Relaxed structures from a DFT study of S on Se's site in free-standing monolayer WSSe (Janus 2H)

They can include metastable forms and reference structures, such as a clean host or a free molecule. Learned potentials proposed many of the starting structures, and made any amorphous part.

A slab (S37Se35W36, charge +2, net moment 2 μB), relaxed in r2SCAN+rVV10:
108
Lattice="19.4011 0 0 -9.7005 16.8018 0 0 0 19" pbc="T T F"
Se 9.698 1.871 7.849
Se 12.945 1.869 7.849
Se -1.616 10.265 7.848
Se 1.617 10.26 7.848
Se -0.004 13.069 7.845
Se 3.239 13.07 7.846
Se 1.619 15.868 7.845
Se 3.213 1.868 7.88
Se 6.459 1.866 7.86
Se 16.196 1.864 7.868
Se -1.601 4.644 7.87
Se 1.609 4.639 7.876
Se 4.843 4.662 7.864
Se 8.083 4.669 7.855
Se 11.319 4.666 7.85
Se 14.556 4.664 7.853
Se -3.23 7.456 7.853
Se 0 7.455 7.857
Se 3.234 7.458 7.858
Se 6.467 7.463 7.856
Se 9.698 7.47 7.855
Se 12.937 7.469 7.852
Se -4.854 10.269 7.852
Se 4.85 10.267 7.851
Se 8.088 10.271 7.856
Se 11.317 10.269 7.856
Se -6.469 13.077 7.86
Se -3.239 13.068 7.852
Se 6.475 13.071 7.855
Se 9.702 13.077 7.862
Se -8.093 15.886 7.88
Se -4.862 15.876 7.864
Se -1.62 15.873 7.85
Se 4.86 15.873 7.854
Se 8.106 15.888 7.873
S 0 1.867 8.057
W 9.706 0.003 9.546
W 12.932 0.002 9.547
W 11.321 2.795 9.547
W -3.233 11.195 9.549
W 0.005 11.203 9.545
W 3.228 11.204 9.547
W -1.622 14.005 9.547
W 1.617 13.996 9.543
W 4.857 14.005 9.549
W 0.007 0.024 9.592
W 3.229 0.004 9.578
W -1.601 2.79 9.588
W 1.599 2.783 9.593
W 4.852 2.801 9.567
W 8.079 2.803 9.554
W 14.564 2.8 9.553
W 0.006 5.598 9.569
W 3.226 5.597 9.564
W 6.466 5.594 9.558
W 9.707 5.603 9.552
W 12.932 5.602 9.551
W 16.172 5.589 9.556
W -4.843 8.401 9.55
W -1.62 8.4 9.551
W 1.617 8.393 9.553
W 4.854 8.403 9.554
W 8.079 8.404 9.555
W 11.319 8.396 9.553
W -6.471 11.206 9.555
W 6.468 11.197 9.553
W 9.705 11.206 9.558
W -8.084 14.001 9.566
W -4.846 14.006 9.558
W 8.083 14.009 9.562
W -3.234 16.797 9.557
W 6.472 16.796 9.565
S 3.241 1.868 11.107
S 6.472 1.863 11.088
S 9.702 1.867 11.077
S 12.939 1.867 11.077
S 16.164 1.861 11.096
S -1.616 4.671 11.099
S 1.617 4.667 11.103
S 4.85 4.67 11.091
S 8.089 4.669 11.083
S 11.32 4.662 11.078
S 14.548 4.666 11.081
S -3.232 7.462 11.08
S -0.003 7.473 11.086
S 3.236 7.471 11.084
S 6.467 7.466 11.084
S 9.699 7.469 11.082
S 12.939 7.468 11.08
S -4.85 10.267 11.079
S -1.613 10.269 11.076
S 1.616 10.266 11.076
S 4.845 10.271 11.079
S 8.085 10.27 11.084
S 11.319 10.264 11.084
S -6.461 13.068 11.088
S -3.229 13.063 11.08
S -0.002 13.069 11.073
S 3.235 13.07 11.075
S 6.465 13.065 11.082
S 9.698 13.069 11.091
S -8.08 15.862 11.106
S -4.845 15.867 11.094
S -1.609 15.869 11.079
S 1.618 15.864 11.073
S 4.843 15.867 11.081
S 8.084 15.867 11.1
S -0.003 1.867 11.155

A slab (S37Se35W36, charge +1, net moment 1 μB), relaxed in r2SCAN+rVV10:
108
Lattice="19.4011 0 0 -9.7005 16.8018 0 0 0 19" pbc="T T F"
Se 3.212 1.87 7.873
Se 6.463 1.866 7.859
Se 9.699 1.866 7.854
Se 12.942 1.869 7.854
Se 16.195 1.865 7.868
Se -1.604 4.647 7.868
Se 1.61 4.644 7.871
Se 4.844 4.662 7.86
Se 8.083 4.668 7.856
Se 11.321 4.666 7.854
Se 14.556 4.662 7.855
Se -3.228 7.46 7.854
Se 0 7.457 7.857
Se 3.232 7.462 7.857
Se 6.468 7.464 7.856
Se 9.699 7.466 7.856
Se 12.935 7.469 7.854
Se -4.854 10.267 7.854
Se -1.618 10.268 7.853
Se 1.619 10.264 7.852
Se 4.849 10.265 7.853
Se 8.084 10.27 7.855
Se 11.319 10.268 7.856
Se -6.471 13.077 7.858
Se -3.235 13.069 7.855
Se -0.003 13.067 7.852
Se 3.235 13.071 7.852
Se 6.474 13.071 7.854
Se 9.701 13.072 7.858
Se -8.091 15.887 7.873
Se -4.859 15.872 7.862
Se -1.62 15.872 7.855
Se 1.62 15.868 7.852
Se 4.857 15.87 7.857
Se 8.101 15.888 7.868
S -0.001 1.864 8.049
W 1.612 13.999 9.55
W 0.006 0.018 9.584
W 3.234 0.007 9.57
W 12.936 0.004 9.552
W -1.596 2.792 9.582
W 1.594 2.786 9.584
W 4.851 2.796 9.562
W 8.084 2.805 9.555
W 11.316 2.797 9.552
W 14.563 2.795 9.555
W 0.005 5.595 9.565
W 3.23 5.601 9.56
W 6.462 5.596 9.556
W 9.706 5.597 9.554
W 12.937 5.604 9.553
W 16.168 5.593 9.555
W -4.844 8.397 9.552
W -1.615 8.405 9.552
W 1.612 8.397 9.553
W 4.854 8.397 9.553
W 8.084 8.406 9.554
W 11.313 8.398 9.554
W -6.468 11.208 9.554
W -3.238 11.199 9.551
W 0.005 11.198 9.55
W 3.234 11.207 9.55
W 6.463 11.199 9.552
W 9.704 11.2 9.555
W -4.847 14.001 9.557
W -1.618 14.007 9.552
W 4.856 13.999 9.552
W 8.087 14.011 9.557
W 11.311 14.004 9.56
W -3.239 16.8 9.557
W 0.005 16.799 9.552
W 6.467 16.799 9.563
S -0.002 1.864 11.148
S 3.237 1.87 11.102
S 6.472 1.865 11.088
S 9.7 1.865 11.083
S 12.937 1.869 11.082
S 16.169 1.862 11.096
S -1.617 4.672 11.097
S 1.62 4.668 11.099
S 4.848 4.666 11.089
S 8.085 4.67 11.085
S 11.323 4.665 11.083
S 14.551 4.664 11.084
S -3.229 7.464 11.083
S -0.002 7.47 11.087
S 3.233 7.471 11.085
S 6.469 7.466 11.085
S 9.698 7.465 11.084
S 12.936 7.47 11.083
S -4.853 10.265 11.082
S -1.617 10.271 11.081
S 1.62 10.267 11.082
S 4.847 10.267 11.082
S 8.083 10.271 11.084
S 11.32 10.266 11.084
S -6.468 13.071 11.087
S -3.23 13.065 11.084
S -0.002 13.066 11.081
S 3.233 13.071 11.081
S 6.47 13.067 11.083
S 9.697 13.066 11.088
S -8.078 15.865 11.101
S -4.848 15.865 11.092
S -1.615 15.871 11.084
S 1.62 15.866 11.081
S 4.846 15.864 11.085
S 8.083 15.868 11.097

A slab (S37Se35W36, charge +1, net moment 1 μB), relaxed in r2SCAN+rVV10:
108
Lattice="19.4011 0 0 -9.7005 16.8018 0 0 0 19" pbc="T T F"
Se 3.21 1.869 7.871
Se 6.462 1.865 7.856
Se 9.699 1.865 7.852
Se 12.943 1.869 7.854
Se 16.195 1.866 7.869
Se -1.604 4.647 7.87
Se 1.608 4.644 7.871
Se 4.842 4.661 7.858
Se 8.082 4.668 7.852
Se 11.322 4.665 7.851
Se 14.557 4.662 7.856
Se -3.227 7.459 7.855
Se -0.001 7.457 7.859
Se 3.231 7.462 7.856
Se 6.468 7.464 7.852
Se 9.699 7.466 7.851
Se 12.937 7.468 7.852
Se -4.852 10.266 7.852
Se -1.616 10.267 7.853
Se 1.62 10.263 7.853
Se 4.849 10.266 7.852
Se 8.085 10.272 7.852
Se 11.32 10.269 7.852
Se -6.47 13.077 7.856
Se -3.233 13.068 7.853
Se -0.001 13.066 7.852
Se 3.237 13.071 7.853
Se 6.474 13.073 7.855
Se 9.7 13.074 7.857
Se -8.094 15.887 7.871
Se -4.859 15.871 7.86
Se -1.619 15.871 7.853
Se 1.622 15.868 7.852
Se 4.857 15.871 7.858
Se 8.098 15.891 7.869
S -0.002 1.864 8.049
W 11.316 2.797 9.55
W 9.706 5.597 9.549
W 8.084 8.406 9.55
W 11.314 8.398 9.55
W 0.005 0.019 9.585
W 3.232 0.006 9.568
W 12.937 0.005 9.553
W 16.167 -0.001 9.566
W -1.597 2.793 9.584
W 1.593 2.786 9.584
W 4.85 2.796 9.558
W 8.083 2.805 9.551
W 14.563 2.796 9.556
W 0.005 5.595 9.568
W 3.23 5.601 9.558
W 6.461 5.596 9.552
W 12.937 5.604 9.551
W 16.168 5.593 9.557
W -4.844 8.396 9.551
W -1.615 8.404 9.554
W 1.612 8.396 9.554
W 4.855 8.396 9.551
W -6.467 11.208 9.551
W -3.237 11.198 9.551
W 0.005 11.197 9.551
W 3.235 11.206 9.551
W 6.464 11.2 9.551
W 9.706 11.2 9.552
W -4.846 14 9.554
W -1.616 14.007 9.551
W 1.614 13.999 9.551
W 4.857 14 9.553
W 8.087 14.012 9.557
W 11.312 14.004 9.558
W -3.239 16.799 9.554
W 0.006 16.799 9.55
S -0.002 1.865 11.149
S 3.237 1.869 11.1
S 6.471 1.865 11.084
S 9.699 1.865 11.08
S 12.935 1.87 11.083
S 16.168 1.864 11.099
S -1.617 4.672 11.099
S 1.621 4.668 11.1
S 4.849 4.665 11.087
S 8.085 4.67 11.081
S 11.321 4.665 11.08
S 14.549 4.665 11.085
S -3.23 7.465 11.084
S -0.002 7.469 11.089
S 3.235 7.47 11.084
S 6.471 7.465 11.081
S 9.699 7.465 11.08
S 12.935 7.47 11.081
S -4.853 10.265 11.081
S -1.616 10.271 11.082
S 1.621 10.266 11.082
S 4.849 10.266 11.081
S 8.085 10.271 11.081
S 11.321 10.266 11.081
S -6.467 13.07 11.085
S -3.229 13.065 11.082
S -0.002 13.066 11.081
S 3.234 13.071 11.082
S 6.471 13.066 11.084
S 9.698 13.066 11.086
S -8.078 15.864 11.1
S -4.848 15.864 11.089
S -1.615 15.871 11.082
S 1.62 15.866 11.081
S 4.845 15.864 11.087
S 8.082 15.869 11.099

A slab (S37Se35W36), relaxed in r2SCAN+rVV10:
108
Lattice="19.4011 0 0 -9.7005 16.8018 0 0 0 19" pbc="T T F"
Se 3.21 1.868 7.873
Se 6.46 1.868 7.858
Se 9.7 1.867 7.853
Se 12.941 1.866 7.855
Se 16.193 1.866 7.87
Se -1.605 4.645 7.87
Se 1.607 4.646 7.872
Se 4.845 4.663 7.86
Se 8.082 4.666 7.854
Se 11.32 4.666 7.853
Se 14.558 4.662 7.857
Se -3.23 7.46 7.856
Se 0.001 7.458 7.86
Se 3.231 7.46 7.857
Se 6.467 7.465 7.854
Se 9.702 7.467 7.853
Se 12.936 7.466 7.853
Se -4.851 10.267 7.853
Se -1.617 10.265 7.853
Se 1.617 10.264 7.853
Se 4.852 10.266 7.853
Se 8.085 10.269 7.854
Se 11.317 10.27 7.854
Se -6.471 13.075 7.858
Se -3.236 13.069 7.854
Se 0 13.068 7.852
Se 3.236 13.068 7.852
Se 6.472 13.072 7.856
Se 9.702 13.075 7.858
Se -8.094 15.889 7.873
Se -4.858 15.873 7.861
Se -1.62 15.87 7.854
Se 1.618 15.869 7.852
Se 4.858 15.871 7.858
Se 8.099 15.887 7.871
S 0.001 1.866 8.049
W 1.617 14.001 9.549
W 0.001 0.021 9.584
W 3.232 0.001 9.569
W 6.466 0 9.555
W 9.7 0 9.55
W 12.936 -0.001 9.552
W 16.17 -0.001 9.565
W -1.597 2.788 9.583
W 1.598 2.79 9.585
W 4.845 2.8 9.56
W 8.083 2.8 9.552
W 11.319 2.799 9.55
W 14.557 2.798 9.556
W -3.23 5.595 9.557
W 0 5.598 9.567
W 3.23 5.595 9.559
W 6.466 5.599 9.554
W 9.702 5.6 9.551
W 12.937 5.599 9.552
W -4.848 8.399 9.551
W -1.616 8.399 9.553
W 1.617 8.399 9.554
W 4.85 8.399 9.552
W 8.085 8.4 9.552
W 11.319 8.401 9.551
W -6.467 11.203 9.552
W -3.233 11.201 9.55
W 0 11.2 9.55
W 3.234 11.2 9.55
W 6.468 11.201 9.551
W 9.701 11.203 9.553
W -8.085 14.007 9.559
W -4.851 14.003 9.555
W -1.617 14.001 9.551
W 4.852 14.001 9.552
W 8.087 14.006 9.557
S 0 1.866 11.148
S 3.237 1.867 11.1
S 6.468 1.867 11.085
S 9.701 1.866 11.08
S 12.935 1.865 11.081
S 16.165 1.864 11.097
S -1.618 4.669 11.098
S 1.617 4.67 11.099
S 4.851 4.668 11.087
S 8.085 4.667 11.082
S 11.319 4.666 11.08
S 14.552 4.665 11.084
S -3.233 7.466 11.083
S 0 7.472 11.088
S 3.234 7.468 11.084
S 6.468 7.467 11.082
S 9.702 7.467 11.081
S 12.935 7.466 11.08
S -4.85 10.267 11.08
S -1.617 10.268 11.081
S 1.617 10.268 11.081
S 4.851 10.267 11.081
S 8.084 10.267 11.082
S 11.318 10.267 11.081
S -6.467 13.068 11.084
S -3.232 13.067 11.082
S 0.001 13.067 11.08
S 3.233 13.067 11.08
S 6.468 13.067 11.083
S 9.701 13.067 11.086
S -8.081 15.866 11.099
S -4.846 15.866 11.09
S -1.615 15.868 11.082
S 1.616 15.867 11.08
S 4.847 15.865 11.086
S 8.082 15.865 11.097

A slab (S37Se35W36), relaxed in HSE06:
108
Lattice="19.3317 0 0 -9.6658 16.7417 0 0 0 19" pbc="T T F"
Se 3.197 1.861 7.878
Se 6.435 1.861 7.861
Se 9.666 1.86 7.857
Se 12.897 1.859 7.862
Se 16.135 1.86 7.879
Se -1.599 4.628 7.879
Se 1.599 4.629 7.879
Se 4.825 4.646 7.863
Se 8.053 4.649 7.856
Se 11.28 4.649 7.856
Se 14.507 4.645 7.863
Se -3.218 7.433 7.862
Se 0 7.431 7.866
Se 3.218 7.433 7.862
Se 6.442 7.439 7.856
Se 9.667 7.44 7.854
Se 12.891 7.439 7.856
Se -4.833 10.231 7.857
Se -1.611 10.228 7.859
Se 1.611 10.228 7.859
Se 4.833 10.231 7.857
Se 8.056 10.233 7.856
Se 11.277 10.234 7.856
Se -6.448 13.029 7.861
Se -3.225 13.023 7.858
Se 0 13.021 7.857
Se 3.225 13.023 7.859
Se 6.449 13.028 7.862
Se 9.666 13.03 7.863
Se -8.067 15.833 7.879
Se -4.842 15.817 7.865
Se -1.614 15.813 7.858
Se 1.613 15.813 7.859
Se 4.842 15.816 7.867
Se 8.069 15.832 7.879
S 0 1.86 8.058
W 8.053 2.79 9.55
W 9.666 5.58 9.547
W 8.055 8.371 9.548
W 11.278 8.371 9.547
W -6.444 11.163 9.55
W 0 0.021 9.588
W 3.22 0.002 9.57
W 6.442 0.001 9.554
W 9.665 0 9.55
W 12.889 -0.001 9.555
W 16.112 0 9.57
W -1.592 2.779 9.588
W 1.592 2.78 9.587
W 4.827 2.79 9.559
W 11.279 2.79 9.55
W 14.505 2.789 9.56
W -3.218 5.576 9.56
W 0 5.578 9.57
W 3.218 5.576 9.559
W 6.442 5.579 9.55
W 12.89 5.579 9.551
W -4.832 8.369 9.55
W -1.611 8.369 9.555
W 1.611 8.369 9.555
W 4.832 8.369 9.55
W -3.222 11.161 9.55
W 0 11.161 9.551
W 3.223 11.161 9.551
W 6.445 11.162 9.551
W 9.666 11.163 9.551
W -8.057 13.957 9.559
W -4.834 13.953 9.554
W -1.612 13.952 9.551
W 1.611 13.951 9.551
W 4.834 13.952 9.555
W 8.058 13.956 9.559
S 0.001 1.86 11.146
S 3.226 1.86 11.098
S 6.445 1.861 11.08
S 9.666 1.861 11.076
S 12.887 1.86 11.08
S 16.106 1.859 11.098
S -1.612 4.654 11.098
S 1.612 4.654 11.098
S 4.835 4.651 11.082
S 8.056 4.651 11.075
S 11.277 4.65 11.075
S 14.498 4.651 11.083
S -3.223 7.441 11.08
S 0 7.446 11.086
S 3.223 7.441 11.08
S 6.445 7.441 11.075
S 9.666 7.44 11.073
S 12.887 7.441 11.075
S -4.834 10.231 11.075
S -1.612 10.232 11.078
S 1.611 10.232 11.078
S 4.834 10.23 11.076
S 8.056 10.23 11.075
S 11.277 10.23 11.075
S -6.444 13.02 11.08
S -3.221 13.02 11.077
S 0 13.021 11.077
S 3.221 13.02 11.078
S 6.445 13.02 11.08
S 9.667 13.019 11.082
S -8.052 15.809 11.098
S -4.828 15.809 11.086
S -1.61 15.812 11.077
S 1.609 15.811 11.078
S 4.828 15.808 11.086
S 8.053 15.808 11.098

A slab (S37Se35W36, charge -1, net moment 1 μB), relaxed in r2SCAN+rVV10:
108
Lattice="19.4011 0 0 -9.7005 16.8018 0 0 0 19" pbc="T T F"
Se 3.209 1.867 7.876
Se 6.46 1.866 7.858
Se 9.703 1.866 7.854
Se 12.945 1.866 7.858
Se 16.194 1.867 7.876
Se -1.604 4.644 7.876
Se 1.606 4.644 7.876
Se 4.844 4.662 7.86
Se 8.083 4.665 7.853
Se 11.322 4.665 7.853
Se 14.561 4.662 7.86
Se -3.228 7.459 7.858
Se 0.002 7.457 7.863
Se 3.231 7.459 7.858
Se 6.466 7.465 7.853
Se 9.702 7.467 7.85
Se 12.938 7.465 7.853
Se -4.848 10.267 7.854
Se -1.615 10.264 7.855
Se 1.618 10.264 7.855
Se 4.852 10.267 7.853
Se 8.085 10.27 7.853
Se 11.319 10.27 7.853
Se -6.47 13.075 7.858
Se -3.234 13.069 7.855
Se 0.002 13.067 7.853
Se 3.238 13.069 7.855
Se 6.473 13.075 7.858
Se 9.703 13.076 7.86
Se -8.096 15.889 7.876
Se -4.857 15.873 7.862
Se -1.618 15.869 7.855
Se 1.622 15.869 7.855
Se 4.861 15.873 7.863
Se 8.099 15.889 7.876
S 0.001 1.866 8.054
W 9.703 -0.001 9.549
W 8.083 2.799 9.55
W 11.322 2.799 9.548
W 6.467 5.599 9.549
W 9.702 5.601 9.547
W -4.847 8.398 9.549
W 4.85 8.399 9.549
W 8.086 8.4 9.547
W 11.318 8.4 9.546
W -6.467 11.203 9.55
W -3.231 11.201 9.548
W 0.002 11.201 9.55
W 3.236 11.2 9.55
W 6.469 11.202 9.548
W 9.703 11.202 9.55
W 1.618 14.001 9.549
W 0.001 0.023 9.587
W 3.234 0.001 9.57
W 6.467 0 9.552
W 12.937 0 9.554
W 16.172 0 9.568
W -1.594 2.788 9.588
W 1.597 2.788 9.586
W 4.846 2.797 9.558
W 14.558 2.799 9.558
W -3.228 5.596 9.558
W 0.002 5.597 9.569
W 3.23 5.596 9.559
W 12.938 5.599 9.551
W -1.615 8.398 9.554
W 1.619 8.398 9.553
W -8.083 14.006 9.557
W -4.85 14.002 9.553
W -1.614 14 9.55
W 4.854 14.001 9.554
W 8.087 14.006 9.559
S 0.002 1.866 11.15
S 3.238 1.866 11.097
S 6.47 1.866 11.08
S 9.703 1.867 11.075
S 12.934 1.867 11.08
S 16.165 1.864 11.097
S -1.617 4.671 11.097
S 1.619 4.669 11.098
S 4.854 4.667 11.081
S 8.086 4.667 11.074
S 11.318 4.666 11.074
S 14.552 4.667 11.082
S -3.233 7.467 11.08
S 0.003 7.473 11.085
S 3.236 7.468 11.08
S 6.469 7.466 11.074
S 9.703 7.467 11.073
S 12.935 7.468 11.075
S -4.848 10.267 11.075
S -1.616 10.269 11.077
S 1.619 10.267 11.077
S 4.853 10.267 11.075
S 8.085 10.267 11.074
S 11.319 10.265 11.075
S -6.466 13.067 11.08
S -3.231 13.066 11.077
S 0.003 13.067 11.076
S 3.234 13.067 11.077
S 6.468 13.065 11.08
S 9.703 13.066 11.082
S -8.08 15.864 11.097
S -4.843 15.865 11.085
S -1.614 15.868 11.077
S 1.617 15.867 11.077
S 4.848 15.865 11.085
S 8.083 15.865 11.098

A slab (S37Se35W36, charge -1, net moment 1 μB), relaxed in r2SCAN+rVV10:
108
Lattice="19.4011 0 0 -9.7005 16.8018 0 0 0 19" pbc="T T F"
Se 3.209 1.867 7.875
Se 6.459 1.866 7.857
Se 9.701 1.866 7.853
Se 12.943 1.866 7.858
Se 16.194 1.867 7.876
Se -1.604 4.644 7.876
Se 1.605 4.644 7.876
Se 4.843 4.662 7.86
Se 8.082 4.665 7.853
Se 11.321 4.665 7.853
Se 14.559 4.662 7.861
Se -3.229 7.459 7.858
Se 0.001 7.457 7.863
Se 3.23 7.459 7.858
Se 6.466 7.465 7.853
Se 9.701 7.467 7.85
Se 12.937 7.465 7.853
Se -4.85 10.267 7.854
Se -1.616 10.264 7.856
Se 1.617 10.264 7.855
Se 4.851 10.267 7.854
Se 8.085 10.27 7.853
Se 11.318 10.27 7.853
Se -6.471 13.075 7.858
Se -3.235 13.069 7.855
Se 0.001 13.067 7.853
Se 3.237 13.069 7.855
Se 6.472 13.075 7.858
Se 9.701 13.076 7.86
Se -8.097 15.889 7.876
Se -4.859 15.873 7.863
Se -1.619 15.869 7.855
Se 1.62 15.869 7.855
Se 4.86 15.873 7.863
Se 8.098 15.889 7.876
S 0 1.866 8.054
W 9.701 0 9.55
W 8.082 2.799 9.548
W 11.32 2.799 9.549
W 6.466 5.599 9.55
W 9.701 5.6 9.547
W 12.936 5.599 9.549
W -4.848 8.399 9.55
W 4.849 8.398 9.55
W 8.085 8.4 9.546
W 11.318 8.4 9.547
W -6.467 11.203 9.548
W -3.233 11.201 9.55
W 3.234 11.201 9.548
W 6.469 11.203 9.549
W -1.616 14 9.549
W 1.617 14 9.55
W 0.001 0.023 9.587
W 3.232 0.001 9.568
W 6.466 0 9.553
W 12.937 0.001 9.553
W 16.17 0.001 9.569
W -1.596 2.788 9.587
W 1.597 2.787 9.587
W 4.845 2.798 9.559
W 14.557 2.797 9.559
W -3.228 5.596 9.559
W 0 5.598 9.57
W 3.23 5.596 9.557
W -1.616 8.398 9.553
W 1.617 8.398 9.554
W 0.001 11.201 9.55
W 9.701 11.203 9.551
W -8.084 14.006 9.558
W -4.851 14.002 9.554
W 4.853 14.002 9.554
W 8.086 14.006 9.557
S 0 1.867 11.15
S 3.238 1.865 11.097
S 6.47 1.867 11.08
S 9.701 1.867 11.075
S 12.933 1.866 11.08
S 16.165 1.866 11.098
S -1.618 4.669 11.098
S 1.62 4.67 11.097
S 4.852 4.668 11.082
S 8.085 4.666 11.074
S 11.318 4.667 11.075
S 14.55 4.668 11.082
S -3.233 7.468 11.08
S 0 7.473 11.085
S 3.235 7.466 11.08
S 6.469 7.467 11.075
S 9.701 7.467 11.073
S 12.934 7.466 11.075
S -4.851 10.268 11.075
S -1.617 10.267 11.077
S 1.619 10.268 11.077
S 4.851 10.267 11.075
S 8.084 10.265 11.075
S 11.319 10.267 11.074
S -6.467 13.066 11.08
S -3.231 13.067 11.077
S 0 13.068 11.076
S 3.233 13.066 11.077
S 6.469 13.067 11.08
S 9.701 13.067 11.082
S -8.08 15.865 11.097
S -4.846 15.866 11.085
S -1.615 15.866 11.077
S 1.617 15.868 11.077
S 4.846 15.866 11.085
S 8.082 15.864 11.097

A slab (S37Se35W36, charge -2), relaxed in r2SCAN+rVV10:
108
Lattice="19.4011 0 0 -9.7005 16.8018 0 0 0 19" pbc="T T F"
Se 9.701 7.468 7.847
Se 0.001 13.069 7.85
Se 3.209 1.87 7.879
Se 6.459 1.868 7.854
Se 9.701 1.869 7.856
Se 12.943 1.868 7.854
Se 16.194 1.87 7.88
Se -1.605 4.645 7.879
Se 1.606 4.645 7.879
Se 4.842 4.663 7.863
Se 8.083 4.666 7.856
Se 11.32 4.666 7.856
Se 14.56 4.663 7.863
Se -3.228 7.461 7.854
Se 0.001 7.458 7.866
Se 3.23 7.461 7.854
Se 6.465 7.468 7.856
Se 12.937 7.468 7.856
Se -4.85 10.268 7.856
Se -1.615 10.265 7.858
Se 1.616 10.265 7.858
Se 4.852 10.268 7.856
Se 8.084 10.271 7.856
Se 11.318 10.271 7.856
Se -6.471 13.076 7.854
Se -3.235 13.072 7.858
Se 3.237 13.072 7.858
Se 6.472 13.076 7.854
Se 9.701 13.079 7.863
Se -8.098 15.89 7.879
Se -4.858 15.874 7.865
Se -1.62 15.87 7.857
Se 1.621 15.87 7.858
Se 4.859 15.874 7.866
Se 8.099 15.89 7.879
S 0.001 1.868 8.052
W 9.701 0.001 9.549
W 8.075 2.797 9.548
W 11.327 2.796 9.549
W 9.701 5.61 9.546
W -4.841 8.397 9.549
W 4.842 8.397 9.549
W 8.092 8.398 9.546
W 11.31 8.398 9.546
W -6.467 11.212 9.548
W -3.233 11.202 9.549
W 0.001 11.21 9.549
W 3.234 11.202 9.549
W 6.468 11.212 9.549
W -1.609 13.998 9.549
W 1.61 13.998 9.549
W 0.001 0.033 9.588
W 3.232 0.002 9.569
W 6.466 0.01 9.553
W 12.936 0.01 9.553
W 16.17 0.002 9.57
W -1.588 2.786 9.588
W 1.59 2.786 9.588
W 4.853 2.796 9.558
W 14.549 2.796 9.558
W -3.229 5.606 9.558
W 0.001 5.599 9.57
W 3.23 5.606 9.558
W 6.466 5.6 9.55
W 12.936 5.6 9.55
W -1.623 8.396 9.553
W 1.624 8.396 9.553
W 9.701 11.204 9.55
W -8.077 14.004 9.558
W -4.858 14 9.553
W 4.859 13.999 9.553
W 8.078 14.004 9.558
S 3.239 1.868 11.093
S 6.469 1.868 11.082
S 9.701 1.869 11.071
S 12.933 1.868 11.082
S 16.164 1.868 11.094
S -1.619 4.672 11.094
S 1.62 4.672 11.094
S 4.851 4.668 11.078
S 8.086 4.668 11.07
S 11.316 4.668 11.071
S 14.551 4.668 11.078
S -3.234 7.47 11.082
S 0.001 7.475 11.081
S 3.235 7.47 11.082
S 6.468 7.47 11.07
S 9.701 7.468 11.075
S 12.934 7.47 11.07
S -4.851 10.268 11.071
S -1.615 10.27 11.073
S 1.617 10.269 11.073
S 4.852 10.268 11.071
S 8.083 10.267 11.071
S 11.319 10.267 11.071
S -6.466 13.068 11.082
S -3.232 13.069 11.072
S 0.001 13.069 11.078
S 3.233 13.069 11.073
S 6.467 13.068 11.082
S 9.701 13.069 11.078
S -8.081 15.865 11.094
S -4.843 15.866 11.081
S -1.616 15.868 11.073
S 1.617 15.868 11.073
S 4.845 15.866 11.081
S 8.083 15.865 11.094
S 0.001 1.868 11.153

A slab (S37Se35W36), relaxed in rev-vdW-DF2:
108
Lattice="19.4273 0 0 -9.7137 16.8245 0 0 0 19" pbc="T T F"
Se 6.466 1.87 7.843
Se 9.713 1.87 7.837
Se 12.96 1.868 7.84
Se 4.849 4.669 7.845
Se 8.092 4.673 7.837
Se 11.335 4.672 7.836
Se 14.578 4.668 7.842
Se -3.234 7.47 7.841
Se 0 7.467 7.847
Se 3.234 7.47 7.842
Se 6.474 7.476 7.837
Se 9.714 7.478 7.834
Se 12.954 7.476 7.836
Se -4.857 10.282 7.837
Se -1.619 10.279 7.839
Se 1.618 10.278 7.839
Se 4.857 10.281 7.837
Se 8.095 10.284 7.836
Se 11.332 10.285 7.837
Se -6.48 13.094 7.843
Se -3.241 13.088 7.839
Se -0.001 13.086 7.837
Se 3.24 13.087 7.838
Se 6.481 13.092 7.841
Se 9.715 13.095 7.844
Se -4.867 15.896 7.848
Se -1.623 15.892 7.839
Se 1.62 15.891 7.838
Se 4.866 15.894 7.845
Se 3.212 1.871 7.861
Se 16.216 1.869 7.858
Se -1.607 4.65 7.858
Se 1.607 4.651 7.86
Se -8.107 15.912 7.861
Se 8.11 15.911 7.859
S 0 1.87 8.044
W 9.714 5.608 9.55
W 8.095 8.412 9.55
W 11.333 8.413 9.549
W 0 0.021 9.591
W 3.236 0.002 9.574
W 6.474 0.001 9.558
W 9.713 0 9.552
W 12.953 -0.001 9.555
W 16.192 0 9.571
W -1.6 2.793 9.589
W 1.6 2.794 9.592
W 4.851 2.804 9.563
W 8.093 2.804 9.553
W 11.334 2.803 9.551
W 14.577 2.802 9.559
W -3.234 5.603 9.56
W 0 5.605 9.572
W 3.234 5.604 9.562
W 6.474 5.607 9.554
W 12.954 5.607 9.552
W -4.855 8.411 9.551
W -1.619 8.411 9.556
W 1.618 8.411 9.557
W 4.856 8.411 9.553
W -6.476 11.219 9.552
W -3.238 11.217 9.552
W 0 11.216 9.552
W 3.238 11.216 9.552
W 6.476 11.217 9.552
W 9.713 11.219 9.553
W -8.097 14.027 9.562
W -4.858 14.023 9.558
W -1.62 14.021 9.553
W 1.619 14.021 9.552
W 4.858 14.021 9.555
W 8.097 14.026 9.561
S 3.242 1.87 11.118
S 6.477 1.871 11.098
S 9.714 1.87 11.092
S 12.951 1.869 11.095
S 16.185 1.867 11.114
S -1.621 4.677 11.115
S 1.62 4.678 11.116
S 4.858 4.675 11.101
S 8.096 4.674 11.093
S 11.333 4.673 11.091
S 14.569 4.673 11.097
S -3.239 7.477 11.096
S 0 7.483 11.103
S 3.239 7.479 11.098
S 6.477 7.478 11.093
S 9.714 7.477 11.09
S 12.951 7.477 11.091
S -4.857 10.281 11.092
S -1.62 10.283 11.094
S 1.619 10.283 11.094
S 4.857 10.282 11.093
S 8.095 10.281 11.093
S 11.332 10.281 11.092
S -6.476 13.085 11.098
S -3.237 13.085 11.095
S 0 13.086 11.093
S 3.237 13.085 11.094
S 6.476 13.084 11.096
S 9.713 13.084 11.1
S -8.092 15.887 11.116
S -4.852 15.888 11.105
S -1.618 15.89 11.095
S 1.617 15.889 11.094
S 4.852 15.886 11.101
S 8.092 15.886 11.115
S 0 1.869 11.166
